Relaxed structures from a DFT study of these cases:
- (benzene)(1,3-cyclohexadiene)ruthenium adsorbed on methylated amorphous SiO2 (a model of SiOCH), with 2.8 Si-CH3 and 1.4 OH per nm²
- the reaction Ru(C6H6)(chd) → Ru(C6H6)* + chd (with further changes of bonds; Ru(C6H6)(chd) = (benzene)(1,3-cyclohexadiene)ruthenium) on methylated amorphous SiO2 (a model of SiOCH), with 2.8 Si-CH3 and 1.4 OH per nm²
- the reaction O-H* + Ru(C6H6)(chd) → O-Ru(chd)(C6H6·H)* (Ru(C6H6)(chd) = (benzene)(1,3-cyclohexadiene)ruthenium) on methylated amorphous SiO2 (a model of SiOCH), with 2.8 Si-CH3 and 1.4 OH per nm²
- the reaction O-H* + Ru(C6H6)(chd) → O-Ru(C6H6)(chd·H)* (Ru(C6H6)(chd) = (benzene)(1,3-cyclohexadiene)ruthenium) on methylated amorphous SiO2 (a model of SiOCH), with 2.8 Si-CH3 and 1.4 OH per nm²

They can include metastable forms and reference structures, such as a clean host or a free molecule. Learned potentials proposed many of the starting structures, and made any amorphous part.

A slab (C4H20O56Si29), relaxed in r2SCAN+rVV10 with the first 34 atoms held:
109
Lattice="12.0481 0 0 -0.1842 12.0409 0 0 0 32.5" pbc="T T F"
H 6.495 8.504 6
H 1.397 2.37 6.221
H 5.891 4.253 6.189
H 11.44 11.547 6.236
O 0.269 11.59 6.618
O 0.771 2.226 6.933
O 8.161 3.645 7.092
H 10.634 4.226 7.212
Si 6.606 3.958 7.436
Si 6.571 8.685 7.449
Si 0.771 0.764 7.654
O 7.192 10.182 7.744
H 2.94 4.14 7.884
Si 9.444 3.98 8.027
O 5.941 2.668 8.148
O 7.549 7.546 8.092
O 5.076 8.57 8.086
O 2.237 0.405 8.21
O 6.488 5.182 8.481
O 9.145 0.083 8.704
O 11.695 0.874 8.784
O 9.067 5.368 8.81
O 3.884 10.753 8.875
O 9.703 2.679 8.951
Si 7.654 6.183 8.968
Si 7.948 10.878 9
Si 3.326 0.06 9.346
Si 10.2 1.178 9.301
Si 4.285 9.267 9.312
O 8.806 9.659 9.647
O 2.968 8.441 9.835
O 6.863 11.426 10.101
O 5.329 9.28 10.562
O 2.308 11.819 10.685
Si 3.014 4.297 9.331
O 3.011 5.892 9.469
O 4.473 1.163 9.663
Si 5.367 2.515 9.67
O 4.383 3.744 9.991
O 1.801 3.597 10.152
O 7.306 6.466 10.515
Si 2.849 7.023 10.58
O 6.539 2.629 10.806
O 10.324 1.086 10.904
Si 9.201 9.483 11.213
O 1.408 6.792 11.292
O 11.728 3.256 11.549
O 10.679 10.033 11.476
O 4.136 7.032 11.582
Si 1.3 3.315 11.669
O 9.019 7.97 11.721
Si 7.091 11.467 11.715
Si 10.469 2.327 11.934
O 9.043 3.151 11.881
Si 4.968 8.401 11.918
Si 7.576 2.413 12.038
Si 7.674 7.092 11.952
Si 2.009 0.295 12.132
O 7.929 0.848 12.064
O 8.178 10.355 12.098
O 1.969 1.929 12.217
O 0.319 11.831 12.337
O 6.408 7.966 12.517
O 1.688 4.574 12.645
O 5.862 11.263 12.743
Si 1.159 6.121 12.755
Si 11.437 10.602 12.78
O 3.972 9.247 12.867
O 8.003 5.963 13.032
O 0.275 9.35 13.28
O 2.738 11.62 13.264
O 10.769 1.803 13.42
O 11.699 6.126 13.359
O 7.059 2.763 13.534
H 9.214 3.891 13.741
O 1.933 7.169 13.744
O 10.419 11.233 13.895
Si 3.354 10.279 13.956
Si 1.134 8.476 14.345
Si 5.963 11.246 14.41
Si 10.308 0.692 14.504
O 9.162 4.276 14.626
Si 8.499 5.771 14.574
H 7.085 9.123 14.673
O 8.768 1.024 14.825
H 8.28 10.406 14.756
O 6.219 0.728 14.926
Si 7.366 1.871 14.906
Si 11.3 6.48 14.939
O 2.257 9.506 14.879
O 4.53 10.71 14.949
O 9.709 6.806 14.957
C 7.272 10.129 15.05
H 6.239 5.437 15.447
O 0.059 7.856 15.382
C 7.095 6.055 15.721
H 6.787 7.101 15.655
H 11.413 4.171 15.781
O 11.123 0.87 15.89
H 11.923 0.362 16.026
H 0.88 5.055 16.05
C 11.838 5.132 16.066
H 7.214 10.103 16.141
C 7.216 2.772 16.493
H 6.271 3.314 16.551
H 8.038 3.456 16.679
H 7.357 5.852 16.759
H 11.542 5.351 17.095
H 7.207 2.015 17.28

A slab (C10H26O56RuSi29), relaxed in r2SCAN+rVV10 with the first 34 atoms held:
122
Lattice="12.0481 0 0 -0.1842 12.0409 0 0 0 32.5" pbc="T T F"
H 6.495 8.504 6
H 1.397 2.37 6.221
H 5.891 4.253 6.189
H 11.44 11.547 6.236
O 0.269 11.59 6.618
O 0.771 2.226 6.933
O 8.161 3.645 7.092
H 10.634 4.226 7.212
Si 6.606 3.958 7.436
Si 6.571 8.685 7.449
Si 0.771 0.764 7.654
O 7.192 10.182 7.744
H 2.94 4.14 7.884
Si 9.444 3.98 8.027
O 5.941 2.668 8.148
O 7.549 7.546 8.092
O 5.076 8.57 8.086
O 2.237 0.405 8.21
O 6.488 5.182 8.481
O 9.145 0.083 8.704
O 11.695 0.874 8.784
O 9.067 5.368 8.81
O 3.884 10.753 8.875
O 9.703 2.679 8.951
Si 7.654 6.183 8.968
Si 7.948 10.878 9
Si 3.326 0.06 9.346
Si 10.2 1.178 9.301
Si 4.285 9.267 9.312
O 8.806 9.659 9.647
O 2.968 8.441 9.835
O 6.863 11.426 10.101
O 5.329 9.28 10.562
O 2.308 11.819 10.685
Si 3.011 4.297 9.332
O 3.005 5.892 9.463
O 4.473 1.165 9.662
Si 5.366 2.517 9.669
O 4.381 3.747 9.989
O 1.803 3.6 10.163
O 7.304 6.465 10.514
Si 2.849 7.022 10.577
O 6.536 2.639 10.805
O 10.318 1.083 10.904
Si 9.203 9.487 11.216
O 1.409 6.788 11.291
O 11.728 3.242 11.548
O 10.675 10.034 11.503
O 4.139 7.025 11.576
Si 1.297 3.307 11.676
O 9.02 7.969 11.718
Si 7.09 11.47 11.713
Si 10.463 2.319 11.941
O 9.041 3.155 11.874
Si 7.679 7.091 11.947
Si 4.975 8.392 11.913
Si 7.576 2.42 12.033
Si 2.003 0.29 12.133
O 7.92 0.853 12.055
O 8.167 10.35 12.097
O 1.981 1.928 12.229
O 0.309 11.842 12.316
O 6.412 7.959 12.518
O 1.672 4.57 12.66
O 5.857 11.269 12.742
Si 1.146 6.12 12.752
Si 11.427 10.629 12.807
O 3.989 9.231 12.873
O 8.002 5.953 13.022
O 2.754 11.596 13.236
O 11.68 6.134 13.347
O 0.286 9.379 13.295
O 10.747 1.821 13.434
O 7.056 2.769 13.532
O 1.913 7.164 13.748
H 9.238 3.875 13.767
Si 3.354 10.264 13.948
O 10.395 11.258 13.899
Si 1.128 8.485 14.348
Si 5.956 11.259 14.403
Si 10.312 0.715 14.548
O 9.171 4.285 14.64
Si 8.49 5.768 14.564
H 7.038 9.131 14.745
H 8.266 10.39 14.701
O 8.728 0.984 14.789
O 6.176 0.747 14.921
Si 7.362 1.862 14.893
Si 11.277 6.5 14.919
O 9.687 6.821 14.947
O 2.29 9.466 14.888
O 4.523 10.716 14.948
C 7.267 10.152 15.055
H 0.851 11.83 15.091
H 6.218 5.447 15.407
O 0.043 7.864 15.378
H 3.621 1.159 15.489
H 11.495 4.17 15.718
C 7.079 6.044 15.708
H 6.788 7.095 15.671
H 2.164 3.156 15.844
O 11.079 0.962 15.923
H 0.853 5.18 16.148
C 11.811 5.155 16.06
H 7.26 10.19 16.148
Ru 0.905 0.678 16.419
C 2.988 1.218 16.364
C 7.232 2.761 16.488
H 6.322 3.359 16.543
C 2.155 2.355 16.575
H 8.092 3.395 16.685
H 7.33 5.803 16.742
H 3.189 11.226 16.992
H 11.396 5.324 17.057
C 2.853 0.106 17.216
H 7.173 1.999 17.269
C 1.351 2.477 17.759
H 0.756 3.367 17.915
C 1.873 0.153 18.241
C 1.211 1.378 18.59
H 1.475 11.294 18.805
H 0.507 1.397 19.413

A slab (C10H26O56RuSi29), relaxed in r2SCAN+rVV10 with the first 34 atoms held:
122
Lattice="12.0481 0 0 -0.1842 12.0409 0 0 0 32.5" pbc="T T F"
H 6.495 8.504 6
H 1.397 2.37 6.221
H 5.891 4.253 6.189
H 11.44 11.547 6.236
O 0.269 11.59 6.618
O 0.771 2.226 6.933
O 8.161 3.645 7.092
H 10.634 4.226 7.212
Si 6.606 3.958 7.436
Si 6.571 8.685 7.449
Si 0.771 0.764 7.654
O 7.192 10.182 7.744
H 2.94 4.14 7.884
Si 9.444 3.98 8.027
O 5.941 2.668 8.148
O 7.549 7.546 8.092
O 5.076 8.57 8.086
O 2.237 0.405 8.21
O 6.488 5.182 8.481
O 9.145 0.083 8.704
O 11.695 0.874 8.784
O 9.067 5.368 8.81
O 3.884 10.753 8.875
O 9.703 2.679 8.951
Si 7.654 6.183 8.968
Si 7.948 10.878 9
Si 3.326 0.06 9.346
Si 10.2 1.178 9.301
Si 4.285 9.267 9.312
O 8.806 9.659 9.647
O 2.968 8.441 9.835
O 6.863 11.426 10.101
O 5.329 9.28 10.562
O 2.308 11.819 10.685
Si 3.01 4.301 9.33
O 3.021 5.897 9.462
O 4.476 1.161 9.661
Si 5.364 2.515 9.67
O 4.375 3.74 9.991
O 1.787 3.625 10.152
O 7.308 6.466 10.516
Si 2.852 7.022 10.576
O 6.53 2.632 10.814
O 10.32 1.085 10.903
Si 9.206 9.486 11.212
O 1.409 6.792 11.285
O 10.682 10.035 11.477
O 11.726 3.249 11.554
O 4.137 7.03 11.582
Si 1.295 3.32 11.668
O 9.024 7.971 11.72
Si 7.093 11.468 11.713
Si 10.461 2.323 11.938
O 9.038 3.158 11.863
Si 7.681 7.093 11.949
Si 4.974 8.396 11.915
Si 7.578 2.416 12.037
Si 2.004 0.305 12.129
O 7.926 0.849 12.062
O 8.173 10.349 12.096
O 1.993 1.939 12.186
O 0.312 11.852 12.328
O 6.413 7.962 12.518
O 1.678 4.58 12.651
Si 1.153 6.127 12.748
O 5.862 11.265 12.744
Si 11.429 10.627 12.783
O 3.985 9.241 12.872
O 8.007 5.961 13.031
O 11.688 6.144 13.346
O 0.287 9.377 13.275
O 2.742 11.616 13.25
O 10.726 1.818 13.429
O 7.078 2.758 13.544
O 1.923 7.177 13.74
H 9.234 3.873 13.771
Si 3.355 10.281 13.942
O 10.393 11.243 13.875
Si 1.129 8.492 14.335
Si 5.963 11.25 14.406
Si 10.337 0.697 14.542
O 9.171 4.283 14.644
Si 8.499 5.771 14.571
H 7.045 9.116 14.72
H 8.268 10.38 14.714
O 8.765 0.989 14.842
H 1.141 1.806 14.774
O 6.208 0.734 14.93
Si 7.388 1.854 14.908
Si 11.293 6.501 14.922
O 2.27 9.501 14.88
O 4.52 10.726 14.948
O 9.701 6.815 14.959
C 7.266 10.131 15.052
H 6.221 5.472 15.41
O 0.052 7.873 15.373
C 7.092 6.052 15.719
H 6.817 7.108 15.698
H 3.829 1.041 15.807
H 11.425 4.189 15.768
O 11.178 0.813 15.889
H 0.888 5.082 16.012
C 11.846 5.154 16.049
H 7.246 10.15 16.144
Ru 0.967 1.364 16.309
C 7.231 2.765 16.495
H 3.097 3.351 16.477
H 6.328 3.375 16.525
C 3.102 1.187 16.595
H 8.092 3.392 16.707
H 7.339 5.792 16.749
H 2.449 11.119 16.754
C 2.697 2.479 16.977
C 2.414 0.065 17.14
H 11.559 5.378 17.08
H 7.145 2.01 17.281
C 1.612 2.613 17.888
H 1.203 3.598 18.077
C 1.487 0.213 18.226
C 1.091 1.484 18.606
H 0.824 11.378 18.646
H 0.297 1.624 19.329

A slab (C10H26O56RuSi29), relaxed in r2SCAN+rVV10 with the first 34 atoms held:
122
Lattice="12.0481 0 0 -0.1842 12.0409 0 0 0 32.5" pbc="T T F"
H 6.495 8.504 6
H 1.397 2.37 6.221
H 5.891 4.253 6.189
H 11.44 11.547 6.236
O 0.269 11.59 6.618
O 0.771 2.226 6.933
O 8.161 3.645 7.092
H 10.634 4.226 7.212
Si 6.606 3.958 7.436
Si 6.571 8.685 7.449
Si 0.771 0.764 7.654
O 7.192 10.182 7.744
H 2.94 4.14 7.884
Si 9.444 3.98 8.027
O 5.941 2.668 8.148
O 7.549 7.546 8.092
O 5.076 8.57 8.086
O 2.237 0.405 8.21
O 6.488 5.182 8.481
O 9.145 0.083 8.704
O 11.695 0.874 8.784
O 9.067 5.368 8.81
O 3.884 10.753 8.875
O 9.703 2.679 8.951
Si 7.654 6.183 8.968
Si 7.948 10.878 9
Si 3.326 0.06 9.346
Si 10.2 1.178 9.301
Si 4.285 9.267 9.312
O 8.806 9.659 9.647
O 2.968 8.441 9.835
O 6.863 11.426 10.101
O 5.329 9.28 10.562
O 2.308 11.819 10.685
Si 3.021 4.299 9.327
O 3.024 5.894 9.464
O 4.473 1.164 9.666
Si 5.371 2.515 9.669
O 4.383 3.742 9.993
O 1.803 3.602 10.141
O 7.313 6.461 10.52
Si 2.849 7.022 10.576
O 6.553 2.642 10.785
O 10.354 1.099 10.902
Si 9.19 9.487 11.218
O 1.405 6.785 11.277
O 11.735 3.284 11.543
O 10.661 10.051 11.493
O 4.128 7.034 11.589
Si 1.303 3.325 11.657
O 9.019 7.972 11.725
Si 7.099 11.491 11.717
Si 10.483 2.344 11.929
O 9.06 3.171 11.868
Si 4.973 8.397 11.915
O 7.972 0.865 11.986
Si 7.594 2.422 12.015
Si 7.68 7.087 11.958
Si 2.002 0.293 12.128
O 8.151 10.345 12.102
O 1.964 1.929 12.201
O 0.321 11.825 12.353
O 6.408 7.958 12.518
O 1.717 4.578 12.635
Si 1.17 6.121 12.746
Si 11.407 10.623 12.805
O 5.893 11.352 12.793
O 3.997 9.267 12.863
O 8.006 5.969 13.051
O 0.226 9.36 13.323
O 2.748 11.634 13.261
O 10.793 1.825 13.415
O 11.717 6.109 13.361
O 7.037 2.769 13.488
H 9.227 3.866 13.708
O 1.937 7.192 13.718
Si 3.36 10.285 13.949
O 10.385 11.277 13.896
H 3.283 2.649 14.043
Si 1.124 8.48 14.347
Si 10.215 0.741 14.479
Si 5.973 11.251 14.455
O 9.173 4.237 14.599
Si 8.524 5.739 14.581
O 8.662 1.061 14.666
H 7.062 9.104 14.711
H 8.276 10.377 14.754
Si 7.284 1.991 14.949
H 4.201 4.831 14.932
Si 11.329 6.445 14.948
O 2.255 9.513 14.863
O 9.738 6.766 14.968
O 4.523 10.719 14.958
O 6.225 0.703 15.083
C 3.439 2.795 15.102
C 7.271 10.112 15.072
O 0.085 7.821 15.397
H 2.884 0.768 15.606
C 3.981 4.004 15.597
H 6.432 5.12 15.635
H 6.628 6.884 15.616
H 11.435 4.128 15.763
C 7.146 5.935 15.774
O 10.926 0.931 15.925
H 11.847 0.687 16.025
C 3.187 1.725 16.014
H 0.918 4.989 16.017
C 11.876 5.082 16.053
Ru 5.247 2.341 16.199
H 7.236 10.101 16.164
C 7.599 2.557 16.721
H 8.192 3.466 16.711
H 7.5 5.913 16.806
C 4.258 4.091 16.991
H 11.6 5.291 17.089
H 8.137 1.771 17.255
C 3.283 1.878 17.429
H 6.715 2.795 17.39
H 4.751 4.973 17.38
C 3.88 3.05 17.9
H 3.007 1.075 18.098
H 4.089 3.172 18.956

A slab (C16H34O56RuSi29), relaxed in r2SCAN+rVV10 with the first 34 atoms held:
136
Lattice="12.0481 0 0 -0.1842 12.0409 0 0 0 32.5" pbc="T T F"
H 6.495 8.504 6
H 1.397 2.37 6.221
H 5.891 4.253 6.189
H 11.44 11.547 6.236
O 0.269 11.59 6.618
O 0.771 2.226 6.933
O 8.161 3.645 7.092
H 10.634 4.226 7.212
Si 6.606 3.958 7.436
Si 6.571 8.685 7.449
Si 0.771 0.764 7.654
O 7.192 10.182 7.744
H 2.94 4.14 7.884
Si 9.444 3.98 8.027
O 5.941 2.668 8.148
O 7.549 7.546 8.092
O 5.076 8.57 8.086
O 2.237 0.405 8.21
O 6.488 5.182 8.481
O 9.145 0.083 8.704
O 11.695 0.874 8.784
O 9.067 5.368 8.81
O 3.884 10.753 8.875
O 9.703 2.679 8.951
Si 7.654 6.183 8.968
Si 7.948 10.878 9
Si 3.326 0.06 9.346
Si 10.2 1.178 9.301
Si 4.285 9.267 9.312
O 8.806 9.659 9.647
O 2.968 8.441 9.835
O 6.863 11.426 10.101
O 5.329 9.28 10.562
O 2.308 11.819 10.685
Si 3.019 4.3 9.332
O 3.003 5.894 9.474
O 4.471 1.166 9.663
Si 5.37 2.515 9.673
O 4.391 3.75 9.989
O 1.812 3.594 10.157
O 7.301 6.464 10.513
Si 2.845 7.025 10.586
O 6.536 2.623 10.821
O 10.331 1.091 10.903
Si 9.199 9.477 11.213
O 1.407 6.792 11.307
O 11.732 3.269 11.537
O 10.678 10.024 11.477
O 4.133 7.033 11.585
Si 1.303 3.319 11.671
O 9.018 7.963 11.718
Si 7.093 11.467 11.715
Si 10.475 2.339 11.922
O 9.046 3.156 11.873
Si 7.671 7.088 11.949
Si 4.97 8.4 11.917
Si 7.585 2.407 12.045
Si 2.002 0.295 12.129
O 7.947 0.843 12.058
O 8.172 10.346 12.096
O 1.965 1.929 12.224
O 0.31 11.838 12.328
O 6.409 7.965 12.514
O 1.688 4.573 12.656
O 5.862 11.281 12.744
Si 1.157 6.121 12.772
Si 11.44 10.601 12.778
O 3.984 9.25 12.869
O 7.982 5.951 13.026
O 2.737 11.612 13.249
O 0.296 9.357 13.264
O 10.786 1.822 13.411
O 11.699 6.115 13.382
O 7.098 2.744 13.555
H 9.229 3.912 13.741
O 1.927 7.171 13.761
O 10.403 11.231 13.874
Si 3.356 10.281 13.953
Si 1.135 8.49 14.349
Si 5.967 11.24 14.412
Si 10.345 0.691 14.48
O 9.192 4.307 14.623
Si 8.49 5.786 14.568
H 7.04 9.09 14.622
H 8.262 10.35 14.728
O 8.808 0.992 14.836
O 6.257 0.714 14.949
Si 7.409 1.85 14.926
Si 11.267 6.52 14.941
O 9.679 6.857 14.914
O 2.274 9.498 14.88
O 4.521 10.735 14.948
C 7.251 10.083 15.023
H 2.738 0.89 15.382
O 0.038 7.888 15.37
H 6.238 5.43 15.457
C 7.097 6.042 15.734
H 6.789 7.09 15.702
O 11.287 0.883 15.798
H 0.002 1.506 15.754
H 11.387 4.238 15.869
H 1.704 3.072 15.967
H 7.207 10.034 16.113
C 11.743 5.226 16.155
H 10.073 9.622 16.22
C 2.191 1 16.311
H 0.782 5.203 16.267
C 7.298 2.747 16.517
C 1.594 2.219 16.626
H 6.373 3.319 16.595
H 8.145 3.402 16.697
H 7.375 5.812 16.763
H 2.429 11.034 16.946
H 8.79 11.68 16.978
H 11.322 5.475 17.133
C 10.183 10.055 17.208
C 1.909 11.952 17.187
H 7.277 1.983 17.299
Ru 11.53 11.62 17.572
C 9.437 11.178 17.695
C 0.884 2.335 17.839
H -0.117 8.858 17.819
H 0.364 3.258 18.068
C 11.226 9.633 18.098
C 1.539 0.072 18.488
C 0.867 1.299 18.767
C 8.946 11.24 19.123
H 8.032 10.642 19.235
C 11.292 10.392 19.307
H 1.637 11.444 19.288
H 8.85 0.23 19.355
H 0.435 1.462 19.747
H 0.11 10.202 19.937
C 10.043 10.754 20.08
H 9.703 9.888 20.664
H 10.287 11.532 20.808
